Relaxed crystal structures

Tl5PbSi3 (I4/mmm), relaxed in r2SCAN:
{"group": "I4/mmm", "cell": {"a": 3.478, "c": 78.122}, "sites": [["Tl", "4e", 0, 0, 0.0644], ["Tl", "4e", 0, 0, 0.1285], ["Tl", "4e", 0, 0, 0.2346], ["Tl", "4e", 0, 0, 0.3379], ["Tl", "4e", 0, 0, 0.4034], ["Pb", "4e", 0, 0, 0.1936], ["Si", "2a", 0, 0, 0], ["Si", "2b", 0, 0, 0.5], ["Si", "8g", 0, 0.5, 0.0297]]}

Tl5PbSi3 (Cmce), relaxed in r2SCAN:
{"group": "Cmce", "cell": {"a": 3.863, "b": 181.084, "c": 5.547}, "sites": [["Si", "8f", 0, 0.0053, 0.1257], ["Si", "8f", 0, 0.0158, 0.8743], ["Si", "8f", 0, 0.0264, 0.1258], ["Si", "8f", 0, 0.037, 0.8737], ["Si", "8f", 0, 0.0474, 0.1287], ["Si", "8f", 0, 0.0577, 0.8696], ["Tl", "8f", 0, 0.072, 0.0143], ["Tl", "8f", 0, 0.0866, 0.5017], ["Tl", "8f", 0, 0.1026, 0.0004], ["Tl", "8f", 0, 0.1182, 0.4999], ["Pb", "8f", 0, 0.1335, 0.0001], ["Tl", "8f", 0, 0.149, 0.4999], ["Tl", "8f", 0, 0.1646, 0], ["Tl", "8f", 0, 0.1801, 0.4999], ["Tl", "8f", 0, 0.1957, 0], ["Pb", "8f", 0, 0.2112, 0.5], ["Tl", "8f", 0, 0.2267, 0], ["Tl", "8f", 0, 0.2422, 0.5]]}

Tl5PbSi3 (P21/m), relaxed in r2SCAN:
{"group": "P2_1/m", "cell": {"a": 3.853, "b": 3.86, "c": 130.685, "beta": 90.85}, "sites": [["Si", "2e", 0.0027, 0.25, 0.0052], ["Si", "2e", 0.5081, 0.25, 0.0156], ["Si", "2e", 0.5135, 0.75, 0.026], ["Si", "2e", 0.0188, 0.75, 0.0364], ["Si", "2e", 0.0243, 0.25, 0.0468], ["Si", "2e", 0.5296, 0.25, 0.0572], ["Si", "2e", 0.535, 0.75, 0.0676], ["Si", "2e", 0.0403, 0.75, 0.078], ["Si", "2e", 0.0458, 0.25, 0.0884], ["Si", "2e", 0.5511, 0.25, 0.0988], ["Si", "2e", 0.5565, 0.75, 0.1094], ["Si", "2e", 0.0618, 0.75, 0.1196], ["Pb", "2e", 0.0701, 0.25, 0.1345], ["Tl", "2e", 0.5794, 0.75, 0.1509], ["Tl", "2e", 0.0887, 0.25, 0.1676], ["Tl", "2e", 0.597, 0.75, 0.1828], ["Tl", "2e", 0.1049, 0.25, 0.1978], ["Tl", "2e", 0.6129, 0.75, 0.2134], ["Tl", "2e", 0.121, 0.25, 0.2292], ["Pb", "2e", 0.6286, 0.75, 0.2445], ["Tl", "2e", 0.1364, 0.25, 0.2598], ["Tl", "2e", 0.6442, 0.75, 0.2755], ["Tl", "2e", 0.1518, 0.25, 0.2908], ["Tl", "2e", 0.6593, 0.75, 0.3063], ["Tl", "2e", 0.1667, 0.25, 0.3217], ["Tl", "2e", 0.6742, 0.75, 0.3374], ["Pb", "2e", 0.1815, 0.25, 0.3528], ["Tl", "2e", 0.6888, 0.75, 0.3682], ["Tl", "2e", 0.1962, 0.25, 0.3838], ["Tl", "2e", 0.7034, 0.75, 0.3993], ["Tl", "2e", 0.2106, 0.25, 0.4147], ["Tl", "2e", 0.7178, 0.75, 0.4303], ["Pb", "2e", 0.225, 0.25, 0.4458], ["Tl", "2e", 0.7321, 0.75, 0.4612], ["Tl", "2e", 0.2393, 0.25, 0.4769], ["Tl", "2e", 0.7464, 0.75, 0.4923]]}

Tl5PbSi3 (P-3m1), relaxed in r2SCAN:
{"group": "P-3m1", "cell": {"a": 3.773, "c": 161.527}, "sites": [["Si", "2c", 0, 0, 0.0073], ["Si", "2d", "1/3", "2/3", 0.0123], ["Si", "2d", "1/3", "2/3", 0.0269], ["Si", "2d", "2/3", "1/3", 0.032], ["Si", "2d", "2/3", "1/3", 0.0465], ["Si", "2c", 0, 0, 0.0516], ["Si", "2c", 0, 0, 0.0662], ["Si", "2d", "1/3", "2/3", 0.0712], ["Si", "2d", "1/3", "2/3", 0.0858], ["Si", "2d", "2/3", "1/3", 0.0908], ["Si", "2d", "2/3", "1/3", 0.1055], ["Si", "2c", 0, 0, 0.1109], ["Tl", "2d", "2/3", "1/3", 0.1252], ["Tl", "2c", 0, 0, 0.1428], ["Tl", "2d", "1/3", "2/3", 0.1586], ["Tl", "2d", "2/3", "1/3", 0.1745], ["Pb", "2c", 0, 0, 0.1905], ["Tl", "2d", "1/3", "2/3", 0.2065], ["Tl", "2d", "2/3", "1/3", 0.2224], ["Tl", "2c", 0, 0, 0.2381], ["Tl", "2d", "1/3", "2/3", 0.2541], ["Pb", "2d", "2/3", "1/3", 0.2701], ["Tl", "2c", 0, 0, 0.2861], ["Tl", "2d", "1/3", "2/3", 0.3019], ["Tl", "2d", "2/3", "1/3", 0.3177], ["Tl", "2c", 0, 0, 0.3335], ["Tl", "2d", "1/3", "2/3", 0.3493], ["Pb", "2d", "2/3", "1/3", 0.3652], ["Tl", "2c", 0, 0, 0.3812], ["Tl", "2d", "1/3", "2/3", 0.397], ["Tl", "2d", "2/3", "1/3", 0.4128], ["Tl", "2c", 0, 0, 0.4285], ["Tl", "2d", "1/3", "2/3", 0.4443], ["Pb", "2d", "2/3", "1/3", 0.4603], ["Tl", "2c", 0, 0, 0.4762], ["Tl", "2d", "1/3", "2/3", 0.4921]]}

Tl5PbSi3 (R3m), relaxed in r2SCAN:
{"group": "R3m", "cell": {"a": 6.772, "c": 20.053}, "sites": [["Pb", "3a", 0, 0, 0.105], ["Si", "9b", 0.1176, 0.2352, 0.9765], ["Tl", "3a", 0, 0, 0.3771], ["Tl", "3a", 0, 0, 0.6851], ["Tl", "9b", 0.8321, 0.6642, 0.8509]]}

Tl5PbSi3 (C2/c), relaxed in r2SCAN:
{"group": "C2/c", "cell": {"a": 152.328, "b": 3.779, "c": 6.774, "beta": 90.87}, "sites": [["Tl", "8f", 0.0874, 0.0299, 0.0619], ["Tl", "8f", 0.1034, 0.4838, 0.3209], ["Tl", "8f", 0.1186, 0.0073, 0.5777], ["Tl", "8f", 0.1337, 0.5028, 0.8323], ["Tl", "8f", 0.1492, 0.0027, 0.0877], ["Tl", "8f", 0.1649, 0.5009, 0.8432], ["Tl", "8f", 0.1959, 0.4993, 0.3541], ["Tl", "8f", 0.2115, -0.0002, 0.1102], ["Tl", "8f", 0.2269, 0.5002, 0.366], ["Tl", "8f", 0.2423, 0.0008, 0.122], ["Pb", "8f", 0.0718, 0.4034, 0.79], ["Pb", "8f", 0.1804, 0.0008, 0.0987], ["Si", "8f", 0.0077, 0.2488, 0.7526], ["Si", "8f", 0.0129, 0.2514, 0.4243], ["Si", "8f", 0.0284, 0.2528, 0.4292], ["Si", "8f", 0.0335, 0.2464, 0.1009], ["Si", "8f", 0.0491, 0.2478, 0.1072], ["Si", "8f", 0.0541, 0.2539, 0.779]]}
